Relaxed surfaces of ZnCo2O4 (Fd-3m)

Miller indices refer to the conventional cell with roughly a = 8.1 Å. A slab's termination, or an adsorbate's site, needn't be the most stable one. Unless it was free, the lattice is the bulk crystal's, which may come from another functional.

A (100) slab (16 Co, 32 O and 8 Zn atoms), relaxed in r2SCAN+U:
56
Lattice="8.0682 0 0 0 8.0682 0 0 0 22.0882" pbc="T T F"
Zn 7.043 1.02 7.654
O 2.137 0.18 7.956
O 3.9 1.841 7.956
O 6.222 4.163 7.956
O 7.884 5.926 7.956
Co 2.089 2.047 8.128
O 0.188 2.215 8.078
Co 0.022 4.115 8.129
Co 6.017 5.974 8.129
O 5.849 7.876 8.078
Co 3.948 8.042 8.129
O 1.921 3.947 8.195
O 4.117 6.142 8.195
Zn 4.974 3.09 8.906
Zn 1.062 7.002 8.905
Co 0.003 2.028 10.046
O 1.899 2.145 9.957
O 0.119 3.925 9.958
O 5.919 6.164 9.957
O 4.138 7.945 9.958
Co 6.035 8.061 10.046
O 7.944 0.119 10.078
O 6.162 1.902 10.077
Co 2.021 4.048 10.068
Co 4.016 6.042 10.068
O 3.917 4.147 10.186
O 2.12 5.943 10.186
Zn 3.018 1.011 11.05
Zn 7.053 5.045 11.05
O 6.154 0.113 11.914
O 7.951 1.909 11.914
Co 8.05 0.014 12.033
Co 6.056 2.008 12.033
O 2.128 4.154 12.023
O 3.909 5.936 12.023
O 4.153 2.131 12.143
O 5.933 3.91 12.143
Co 4.036 4.027 12.054
Co 2.001 6.063 12.054
O 0.104 6.18 12.143
O 1.884 7.96 12.143
Zn 0.94 2.967 13.197
Zn 5.096 7.124 13.197
O 5.956 2.107 13.905
O 0.08 7.983 13.905
Co 1.981 0.082 13.972
Co 4.055 1.94 13.972
O 4.222 3.842 14.022
Co 6.123 4.008 13.972
Co 7.982 6.082 13.972
O 1.815 6.248 14.022
O 3.849 0.13 14.144
O 2.187 1.892 14.144
O 7.933 4.214 14.143
O 6.171 5.876 14.143
Zn 3.019 5.046 14.446

A (100) slab (16 Co, 32 O and 8 Zn atoms, net moment 32 μB), relaxed in r2SCAN+U:
56
Lattice="8.0682 0 0 0 8.0682 0 0 0 22.0882" pbc="T T F"
Zn 7.094 0.966 7.575
O 2.082 0.101 7.79
O 3.953 1.93 7.804
O 6.292 3.989 7.803
O 7.818 6.115 7.794
Co 2.199 2.137 8.028
O 0.246 2.151 7.998
Co 0.062 4.206 8.024
Co 5.976 5.894 8.028
O 5.795 7.942 8.003
Co 3.839 7.959 8.025
O 1.915 4.073 8.175
O 4.121 6.028 8.169
Zn 5.019 3.084 8.929
Zn 1.032 7.009 8.927
Co 0.022 2.035 10.018
O 1.917 2.178 9.992
O 0.121 3.921 9.997
O 5.914 6.175 9.999
O 4.116 7.922 9.988
Co 6.011 8.061 10.025
O 7.943 0.118 10.071
O 6.162 1.907 10.08
Co 2.013 4.068 10.088
Co 4.024 6.029 10.085
O 3.927 4.136 10.198
O 2.113 5.959 10.198
Zn 3.02 1.02 11.048
Zn 7.054 5.05 11.047
O 6.139 0.104 11.909
O 7.963 1.919 11.899
Co 8.035 0.009 12.011
Co 6.072 2.019 12.017
O 2.125 4.158 12.029
O 3.913 5.938 12.018
O 4.183 2.115 12.113
O 5.928 3.914 12.108
Co 4.041 4.011 12.081
Co 2.001 6.088 12.079
O 0.114 6.188 12.1
O 1.861 7.983 12.109
Zn 0.935 2.994 13.162
Zn 5.072 7.068 13.178
O 6.084 2.126 13.935
O 8.048 7.99 13.924
Co 1.92 0.198 14.072
Co 4.165 1.829 14.078
O 4.15 3.792 14.095
Co 6.212 3.988 14.079
Co 7.904 6.138 14.069
O 1.881 6.3 14.088
O 3.935 0.074 14.314
O 2.111 1.961 14.305
O 0.072 4.283 14.31
O 6.01 5.816 14.312
Zn 2.837 4.885 14.513

A (100) slab (16 Co, 32 O and 8 Zn atoms, net moment 16 μB), relaxed in r2SCAN+U:
56
Lattice="8.0682 0 0 0 8.0682 0 0 0 22.0882" pbc="T T F"
Zn 7.047 1.018 6.399
O 2.103 0.172 6.55
O 7.893 5.964 6.547
O 3.948 1.843 6.559
O 6.222 4.118 6.556
Co 2.111 2.032 6.762
O 0.199 2.213 6.798
Co 0.015 4.122 6.761
Co 6.033 5.953 6.761
O 5.853 7.866 6.802
Co 3.944 8.05 6.765
O 1.924 3.944 6.881
O 4.121 6.141 6.884
Zn 5 3.068 7.674
Zn 1.038 7.026 7.664
O 7.945 0.118 8.828
O 6.159 1.909 8.83
Co 0.014 2.042 8.818
O 1.879 2.16 8.766
O 0.126 3.916 8.765
Co 2.008 4.039 8.793
Co 4.027 6.056 8.795
O 5.906 6.185 8.765
O 4.15 7.939 8.771
Co 6.023 8.051 8.817
O 3.916 4.148 8.886
O 2.118 5.947 8.884
Zn 3.016 1.018 9.789
Zn 7.052 5.052 9.788
O 6.153 0.115 10.692
O 7.951 1.914 10.693
O 2.122 4.154 10.743
Co 8.06 0.005 10.784
Co 6.043 2.022 10.783
O 4.162 2.15 10.814
O 5.917 3.905 10.807
Co 4.044 4.016 10.76
O 3.911 5.941 10.75
Co 1.986 6.075 10.76
O 0.119 6.193 10.817
O 1.873 7.948 10.809
Zn 0.969 2.997 11.916
Zn 5.074 7.102 11.904
O 5.952 2.1 12.696
O 0.072 7.979 12.694
Co 1.984 0.087 12.813
Co 4.036 1.915 12.814
O 4.217 3.834 12.765
Co 6.13 4.01 12.809
Co 7.957 6.062 12.819
O 1.805 6.246 12.778
O 3.847 0.074 13.025
O 2.176 1.926 13.026
O 7.969 4.201 13.033
O 6.117 5.873 13.021
Zn 3.071 5.097 13.183

A (100) slab with H added as an adsorbate (16 Co, 1 H, 32 O and 8 Zn atoms, net moment 15 μB), relaxed in r2SCAN+U with the first 15 atoms held:
57
Lattice="8.0682 0 0 0 8.0682 0 0 0 22.0882" pbc="T T F"
Zn 7.047 1.018 6.399
O 2.103 0.172 6.55
O 7.893 5.964 6.547
O 3.948 1.843 6.559
O 6.222 4.118 6.556
Co 2.111 2.032 6.762
O 0.199 2.213 6.798
Co 0.015 4.122 6.761
Co 6.033 5.953 6.761
O 5.853 7.866 6.802
Co 3.944 8.05 6.765
O 1.924 3.944 6.881
O 4.121 6.141 6.884
Zn 5 3.068 7.674
Zn 1.038 7.026 7.664
O 7.946 0.119 8.819
O 6.156 1.91 8.829
Co 0.021 2.043 8.809
O 1.886 2.155 8.765
O 0.132 3.915 8.767
Co 2.016 4.036 8.796
Co 4.026 6.054 8.797
O 5.906 6.185 8.767
O 4.147 7.94 8.77
Co 6.02 8.049 8.809
O 3.925 4.143 8.896
O 2.118 5.944 8.884
Zn 3.034 1.033 9.821
Zn 7.058 5.054 9.785
O 6.147 0.117 10.682
O 7.961 1.919 10.679
Co 6.055 2.018 10.749
O 2.134 4.154 10.749
O 3.907 5.942 10.748
Co 8.056 0.012 10.768
O 4.191 2.146 10.836
O 5.947 3.895 10.827
Co 4.062 4.009 10.78
Co 1.983 6.08 10.76
O 0.114 6.204 10.813
O 1.863 7.954 10.806
Zn 1.005 3.002 11.909
Zn 5.001 7.147 11.899
O 6.042 2.087 12.703
O 0.014 8.035 12.69
Co 1.965 0.121 12.82
O 4.273 3.867 12.806
Co 6.161 4.089 12.814
Co 7.954 6.122 12.816
O 1.794 6.262 12.768
Co 4.02 1.932 12.936
H 6.72 1.465 13.034
O 7.958 4.253 13.009
O 6.119 5.935 13.015
O 3.791 0.053 13.066
O 2.121 1.93 13.059
Zn 3.101 5.14 13.164

A (100) slab with H added as an adsorbate (16 Co, 1 H, 32 O and 8 Zn atoms, net moment 17 μB), relaxed in r2SCAN+U with the first 15 atoms held:
57
Lattice="8.0682 0 0 0 8.0682 0 0 0 22.0882" pbc="T T F"
Zn 7.047 1.018 6.399
O 2.103 0.172 6.55
O 7.893 5.964 6.547
O 3.948 1.843 6.559
O 6.222 4.118 6.556
Co 2.111 2.032 6.762
O 0.199 2.213 6.798
Co 0.015 4.122 6.761
Co 6.033 5.953 6.761
O 5.853 7.866 6.802
Co 3.944 8.05 6.765
O 1.924 3.944 6.881
O 4.121 6.141 6.884
Zn 5 3.068 7.674
Zn 1.038 7.026 7.664
O 7.955 0.118 8.824
O 6.158 1.913 8.835
Co 0.014 2.042 8.814
O 1.878 2.157 8.765
O 0.117 3.917 8.77
Co 2.004 4.041 8.793
Co 4.023 6.054 8.798
O 5.911 6.185 8.774
O 4.16 7.94 8.772
Co 6.035 8.053 8.806
O 3.916 4.147 8.887
O 2.107 5.95 8.903
Zn 3.007 1.005 9.783
Zn 7.069 5.067 9.81
O 6.19 0.141 10.672
O 7.956 1.92 10.684
O 2.111 4.139 10.718
O 3.914 5.938 10.745
Co 0.023 0.005 10.804
Co 6.041 2.034 10.784
O 4.154 2.137 10.822
O 5.906 3.92 10.842
Co 4.016 4.011 10.779
Co 1.992 6.053 10.815
O 1.892 7.934 10.833
O 0.106 6.181 10.899
Zn 1.085 2.926 11.841
Zn 5.114 7.174 11.788
O 5.877 2.089 12.743
O 4.064 3.851 12.728
O 0.126 8.046 12.702
Co 1.991 0.01 12.849
Co 3.977 1.898 12.839
Co 5.963 3.926 12.822
O 1.957 6.17 12.822
Co 7.905 6.095 12.92
O 2.138 1.861 13.055
O 7.919 4.017 13.12
O 5.816 5.777 13.127
O 3.884 8.065 13.072
Zn 3.745 5.702 13.239
H 0.063 3.613 13.971

A (100) slab with H added as an adsorbate (16 Co, 1 H, 32 O and 8 Zn atoms, net moment 17 μB), relaxed in r2SCAN+U with the first 15 atoms held:
57
Lattice="8.0682 0 0 0 8.0682 0 0 0 22.0882" pbc="T T F"
Zn 7.047 1.018 6.399
O 2.103 0.172 6.55
O 7.893 5.964 6.547
O 3.948 1.843 6.559
O 6.222 4.118 6.556
Co 2.111 2.032 6.762
O 0.199 2.213 6.798
Co 0.015 4.122 6.761
Co 6.033 5.953 6.761
O 5.853 7.866 6.802
Co 3.944 8.05 6.765
O 1.924 3.944 6.881
O 4.121 6.141 6.884
Zn 5 3.068 7.674
Zn 1.038 7.026 7.664
O 7.953 0.119 8.827
O 6.16 1.906 8.815
Co 0.017 2.04 8.811
O 1.885 2.155 8.764
O 0.127 3.912 8.763
Co 2.007 4.033 8.801
Co 4.021 6.052 8.792
O 5.902 6.187 8.769
O 4.147 7.938 8.771
Co 6.024 8.055 8.809
O 3.912 4.139 8.891
O 2.111 5.945 8.895
Zn 3.027 1.032 9.803
Zn 7.059 5.05 9.777
O 6.163 0.124 10.679
O 7.961 1.915 10.677
O 3.898 5.934 10.735
Co 8.063 0.011 10.782
Co 6.062 2.042 10.788
O 4.184 2.133 10.839
O 5.918 3.925 10.809
Co 4.044 4.008 10.776
O 2.11 4.143 10.772
Co 1.976 6.074 10.768
O 0.114 6.198 10.816
O 1.885 7.961 10.851
Zn 5.157 6.996 11.789
Zn 0.938 2.954 11.964
O 6.063 2.173 12.681
O 0.015 7.987 12.678
O 4.232 3.896 12.789
Co 6.147 4.028 12.825
Co 7.927 6.06 12.829
O 1.755 6.246 12.82
Co 1.912 0.052 12.86
Co 4.057 1.915 12.861
O 2.082 1.833 13.066
O 7.982 4.214 13.068
O 6.106 5.901 13.071
O 3.922 7.929 13.14
Zn 2.996 5.058 13.174
H 4.243 7.723 14.025

A (100) slab with H added as an adsorbate (16 Co, 1 H, 32 O and 8 Zn atoms, net moment 15 μB), relaxed in r2SCAN+U with the first 15 atoms held:
57
Lattice="8.0682 0 0 0 8.0682 0 0 0 22.0882" pbc="T T F"
Zn 7.047 1.018 6.399
O 2.103 0.172 6.55
O 7.893 5.964 6.547
O 3.948 1.843 6.559
O 6.222 4.118 6.556
Co 2.111 2.032 6.762
O 0.199 2.213 6.798
Co 0.015 4.122 6.761
Co 6.033 5.953 6.761
O 5.853 7.866 6.802
Co 3.944 8.05 6.765
O 1.924 3.944 6.881
O 4.121 6.141 6.884
Zn 5 3.068 7.674
Zn 1.038 7.026 7.664
O 7.953 0.119 8.837
O 6.161 1.908 8.818
Co 0.016 2.042 8.818
O 1.882 2.156 8.763
O 0.127 3.913 8.765
Co 2.008 4.036 8.797
Co 4.024 6.053 8.792
O 5.906 6.185 8.77
O 4.149 7.938 8.773
Co 6.025 8.055 8.813
O 3.915 4.143 8.887
O 2.115 5.947 8.887
Zn 3.02 1.028 9.8
Zn 7.056 5.045 9.784
O 6.161 0.12 10.685
O 7.957 1.916 10.691
O 3.901 5.937 10.739
Co 8.065 0.011 10.793
Co 6.049 2.033 10.792
O 4.173 2.14 10.822
O 5.921 3.915 10.82
Co 4.044 4.007 10.77
O 2.113 4.149 10.76
Co 1.979 6.08 10.763
O 0.116 6.197 10.816
O 1.88 7.958 10.848
Zn 5.147 7.005 11.798
Zn 0.95 2.981 11.94
O 5.983 2.158 12.685
O 0.022 7.999 12.704
O 4.204 3.865 12.781
Co 6.109 4.027 12.842
Co 7.922 6.075 12.816
O 1.77 6.263 12.782
Co 1.939 0.102 12.862
Co 4.046 1.926 12.851
O 7.964 4.229 13.037
O 2.121 1.886 13.061
O 6.096 5.904 13.079
O 3.94 7.984 13.145
Zn 2.962 5.031 13.152
H 4.294 7.805 14.023

A (100) slab with H added as an adsorbate (16 Co, 1 H, 32 O and 8 Zn atoms, net moment 17 μB), relaxed in r2SCAN+U with the first 15 atoms held:
57
Lattice="8.0682 0 0 0 8.0682 0 0 0 22.0882" pbc="T T F"
Zn 7.047 1.018 6.399
O 2.103 0.172 6.55
O 7.893 5.964 6.547
O 3.948 1.843 6.559
O 6.222 4.118 6.556
Co 2.111 2.032 6.762
O 0.199 2.213 6.798
Co 0.015 4.122 6.761
Co 6.033 5.953 6.761
O 5.853 7.866 6.802
Co 3.944 8.05 6.765
O 1.924 3.944 6.881
O 4.121 6.141 6.884
Zn 5 3.068 7.674
Zn 1.038 7.026 7.664
O 7.96 0.116 8.829
O 6.164 1.909 8.808
Co 0.019 2.048 8.809
O 1.882 2.16 8.763
O 0.119 3.92 8.769
Co 2.005 4.043 8.803
Co 4.023 6.052 8.8
O 5.913 6.182 8.774
O 4.157 7.94 8.773
Co 6.031 8.051 8.791
O 3.912 4.147 8.893
O 2.105 5.954 8.911
Zn 3.007 1.017 9.789
Zn 7.069 5.06 9.823
O 6.184 0.133 10.647
O 7.963 1.922 10.678
O 2.111 4.147 10.74
O 3.914 5.937 10.743
Co 0.005 0.018 10.759
Co 6.045 2.028 10.759
O 4.162 2.138 10.812
O 5.911 3.897 10.818
Co 4.025 4.007 10.785
Co 1.997 6.062 10.821
O 1.869 7.955 10.848
O 0.107 6.203 10.899
Zn 5.133 7.135 11.776
Zn 0.99 3.036 11.949
O 5.953 2.027 12.67
O 0.07 8.05 12.715
Co 2.078 0.051 12.825
Co 4.05 1.901 12.83
O 4.129 3.829 12.755
Co 6.028 3.944 12.833
Co 7.91 5.966 12.901
O 1.995 6.24 12.856
O 2.189 1.85 13.003
O 3.937 0.017 13.071
H 7.573 0.696 13.067
O 7.836 4.051 13.063
O 5.799 5.819 13.146
Zn 3.762 5.665 13.276

A (100) slab with H added as an adsorbate (16 Co, 1 H, 32 O and 8 Zn atoms, net moment 15 μB), relaxed in r2SCAN+U with the first 15 atoms held:
57
Lattice="8.0682 0 0 0 8.0682 0 0 0 22.0882" pbc="T T F"
Zn 7.047 1.018 6.399
O 2.103 0.172 6.55
O 7.893 5.964 6.547
O 3.948 1.843 6.559
O 6.222 4.118 6.556
Co 2.111 2.032 6.762
O 0.199 2.213 6.798
Co 0.015 4.122 6.761
Co 6.033 5.953 6.761
O 5.853 7.866 6.802
Co 3.944 8.05 6.765
O 1.924 3.944 6.881
O 4.121 6.141 6.884
Zn 5 3.068 7.674
Zn 1.038 7.026 7.664
O 7.946 0.12 8.82
O 6.156 1.911 8.83
Co 0.02 2.044 8.81
O 1.885 2.156 8.764
O 0.13 3.917 8.766
Co 2.015 4.037 8.796
Co 4.026 6.055 8.797
O 5.906 6.185 8.767
O 4.146 7.941 8.771
Co 6.02 8.05 8.81
O 3.924 4.144 8.894
O 2.118 5.945 8.885
Zn 3.033 1.037 9.819
Zn 7.055 5.053 9.788
O 6.149 0.117 10.681
O 7.961 1.92 10.68
O 2.132 4.155 10.745
Co 8.057 0.012 10.766
Co 6.053 2.018 10.753
O 4.188 2.147 10.839
O 5.946 3.892 10.83
Co 4.059 4.009 10.781
O 3.908 5.942 10.755
Co 1.981 6.079 10.761
O 0.112 6.204 10.814
O 1.864 7.952 10.801
Zn 1.009 3.011 11.91
Zn 5.009 7.16 11.895
O 6.035 2.083 12.703
O 0.014 8.034 12.69
Co 1.959 0.122 12.813
O 4.273 3.877 12.82
Co 6.155 4.092 12.816
Co 7.952 6.124 12.817
O 1.798 6.262 12.755
Co 4.015 1.935 12.937
H 6.712 1.454 13.032
O 7.951 4.258 13.001
O 6.111 5.943 13.032
O 3.787 0.046 13.067
O 2.118 1.929 13.06
Zn 3.183 5.233 13.162

A (100) slab with H added as an adsorbate (16 Co, 1 H, 32 O and 8 Zn atoms, net moment 21 μB), relaxed in r2SCAN+U with the first 15 atoms held:
57
Lattice="8.0682 0 0 0 8.0682 0 0 0 22.0882" pbc="T T F"
Zn 7.047 1.018 6.399
O 2.103 0.172 6.55
O 7.893 5.964 6.547
O 3.948 1.843 6.559
O 6.222 4.118 6.556
Co 2.111 2.032 6.762
O 0.199 2.213 6.798
Co 0.015 4.122 6.761
Co 6.033 5.953 6.761
O 5.853 7.866 6.802
Co 3.944 8.05 6.765
O 1.924 3.944 6.881
O 4.121 6.141 6.884
Zn 5 3.068 7.674
Zn 1.038 7.026 7.664
O 6.172 1.889 8.746
O 7.962 0.113 8.818
Co 0.03 2.038 8.809
O 1.896 2.153 8.772
O 0.124 3.909 8.771
Co 2.013 4.033 8.81
Co 4.021 6.05 8.804
O 5.903 6.174 8.759
O 4.154 7.946 8.781
Co 6.033 8.036 8.783
O 3.925 4.133 8.926
O 2.113 5.943 8.902
Zn 3.013 1.023 9.833
Zn 7.057 5.058 9.791
O 6.181 0.075 10.639
O 7.99 1.919 10.705
Co 6.041 2.056 10.768
Co 4.023 4.046 10.849
O 2.114 4.139 10.751
O 3.903 5.948 10.751
Co 1.981 6.053 10.796
O 0.116 6.184 10.833
O 1.873 7.937 10.839
Co 0.008 8.058 10.773
O 4.147 2.138 10.943
O 5.918 3.997 10.908
Zn 5.124 7.135 11.801
Zn 1.029 3.022 11.992
O 0.011 7.968 12.683
Co 7.954 6.073 12.848
O 1.811 6.153 12.771
O 6.003 2.141 12.916
O 4.196 4.037 12.884
Co 6.092 4.115 12.898
Co 1.927 8.05 12.855
Co 3.954 1.863 12.985
O 7.906 4.223 13.047
O 2.03 1.789 13.094
O 6.076 5.97 13.114
O 3.802 7.812 13.171
H 6.709 1.585 13.285
Zn 3.645 5.798 13.314

A (100) slab with H added as an adsorbate (16 Co, 1 H, 32 O and 8 Zn atoms, net moment 19 μB), relaxed in r2SCAN+U with the first 15 atoms held:
57
Lattice="8.0682 0 0 0 8.0682 0 0 0 22.0882" pbc="T T F"
Zn 7.047 1.018 6.399
O 2.103 0.172 6.55
O 7.893 5.964 6.547
O 3.948 1.843 6.559
O 6.222 4.118 6.556
Co 2.111 2.032 6.762
O 0.199 2.213 6.798
Co 0.015 4.122 6.761
Co 6.033 5.953 6.761
O 5.853 7.866 6.802
Co 3.944 8.05 6.765
O 1.924 3.944 6.881
O 4.121 6.141 6.884
Zn 5 3.068 7.674
Zn 1.038 7.026 7.664
O 7.948 0.122 8.822
Co 0.018 2.044 8.823
O 1.888 2.151 8.77
O 0.115 3.911 8.777
Co 2.012 4.035 8.79
O 3.907 4.15 8.804
Co 4.02 6.05 8.79
O 5.907 6.182 8.775
O 4.149 7.951 8.792
Co 6.023 8.055 8.81
O 6.147 1.922 8.86
O 2.114 5.944 8.893
Zn 3.024 1.039 9.841
Zn 7.04 5.033 9.813
O 6.171 0.136 10.674
O 7.964 1.917 10.696
O 2.125 4.126 10.736
Co 6.062 2.026 10.801
Co 4.036 4.013 10.831
O 3.922 5.926 10.761
Co 1.988 6.05 10.791
O 0.119 6.181 10.825
O 1.873 7.934 10.83
Co 0.005 8.065 10.773
O 5.924 3.897 10.923
O 4.164 2.139 10.96
Zn 5.114 7.153 11.827
Zn 1.011 3.001 11.969
O 0.024 7.973 12.677
O 6.045 2.078 12.751
O 1.837 6.146 12.768
Co 7.971 6.072 12.841
Co 6.114 4.098 12.914
Co 1.948 8.044 12.851
Co 3.96 1.903 13.004
O 7.925 4.215 13.013
H 6.748 1.483 13.078
O 2.041 1.782 13.069
O 6.1 5.973 13.103
O 4.289 4.003 13.199
O 3.81 7.807 13.191
Zn 3.657 5.768 13.396

A (100) slab with H added as an adsorbate (16 Co, 1 H, 32 O and 8 Zn atoms, net moment 17 μB), relaxed in r2SCAN+U with the first 15 atoms held:
57
Lattice="8.0682 0 0 0 8.0682 0 0 0 22.0882" pbc="T T F"
Zn 7.047 1.018 6.399
O 2.103 0.172 6.55
O 7.893 5.964 6.547
O 3.948 1.843 6.559
O 6.222 4.118 6.556
Co 2.111 2.032 6.762
O 0.199 2.213 6.798
Co 0.015 4.122 6.761
Co 6.033 5.953 6.761
O 5.853 7.866 6.802
Co 3.944 8.05 6.765
O 1.924 3.944 6.881
O 4.121 6.141 6.884
Zn 5 3.068 7.674
Zn 1.038 7.026 7.664
O 7.947 0.123 8.807
O 6.153 1.919 8.829
Co 0.02 2.045 8.809
O 1.885 2.151 8.767
O 0.126 3.914 8.765
Co 2.013 4.033 8.803
Co 4.021 6.052 8.8
O 5.905 6.188 8.769
O 4.147 7.945 8.779
Co 6.022 8.057 8.792
O 3.922 4.134 8.911
O 2.114 5.942 8.892
Zn 3.019 1.032 9.827
Zn 7.05 5.041 9.787
O 6.17 0.143 10.649
O 7.958 1.922 10.678
O 2.118 4.139 10.74
O 3.907 5.942 10.745
Co 8.065 0.003 10.76
Co 6.054 2.032 10.757
O 5.926 3.896 10.843
Co 4.033 4.025 10.822
Co 1.977 6.053 10.786
O 0.106 6.19 10.815
O 1.862 7.939 10.821
O 4.17 2.137 10.9
Zn 5.107 7.157 11.777
Zn 1.008 3.015 11.948
O 6.02 2.093 12.715
O 8.067 7.978 12.668
Co 6.088 4.102 12.82
Co 7.941 6.073 12.831
O 1.801 6.152 12.768
Co 1.919 8.048 12.84
Co 3.943 1.856 12.902
O 4.21 4.018 12.854
O 7.887 4.212 12.999
H 6.733 1.522 13.06
O 2.025 1.788 13.053
O 6.056 5.961 13.068
O 3.792 7.809 13.153
Zn 3.643 5.78 13.281

A (100) slab (16 Co, 32 O and 8 Zn atoms, net moment 16 μB), relaxed in r2SCAN+U with the first 15 atoms held:
56
Lattice="8.0682 0 0 0 8.0682 0 0 0 22.0882" pbc="T T F"
Zn 7.047 1.018 6.399
O 2.103 0.172 6.55
O 7.893 5.964 6.547
O 3.948 1.843 6.559
O 6.222 4.118 6.556
Co 2.111 2.032 6.762
O 0.199 2.213 6.798
Co 0.015 4.122 6.761
Co 6.033 5.953 6.761
O 5.853 7.866 6.802
Co 3.944 8.05 6.765
O 1.924 3.944 6.881
O 4.121 6.141 6.884
Zn 5 3.068 7.674
Zn 1.038 7.026 7.664
O 7.95 0.123 8.819
O 6.155 1.916 8.828
Co 0.015 2.044 8.822
O 1.881 2.153 8.765
O 0.122 3.913 8.764
Co 2.007 4.035 8.798
Co 4.022 6.053 8.797
O 5.908 6.19 8.77
O 4.152 7.946 8.777
Co 6.028 8.059 8.797
O 3.914 4.14 8.899
O 2.113 5.943 8.89
Zn 2.997 1.009 9.797
Zn 7.044 5.035 9.789
O 6.179 0.146 10.654
O 7.952 1.917 10.699
O 2.106 4.136 10.726
O 3.909 5.938 10.741
Co 6.039 2.037 10.78
O 5.898 3.905 10.816
Co 4.015 4.026 10.8
Co 1.982 6.042 10.784
O 0.11 6.173 10.827
O 1.872 7.925 10.815
Co 0.003 8.064 10.775
O 4.131 2.148 10.866
Zn 5.161 7.139 11.778
Zn 0.998 3.01 11.958
O 5.881 2.1 12.699
O 0.059 7.913 12.68
Co 4.003 1.872 12.801
O 4.131 3.965 12.776
Co 6.034 4.008 12.823
Co 7.947 6.012 12.82
O 1.854 6.13 12.765
Co 1.959 8.028 12.825
O 2.16 1.802 12.983
O 7.876 4.163 12.998
O 6.009 5.884 13.062
O 3.837 7.885 13.097
Zn 3.704 5.778 13.257
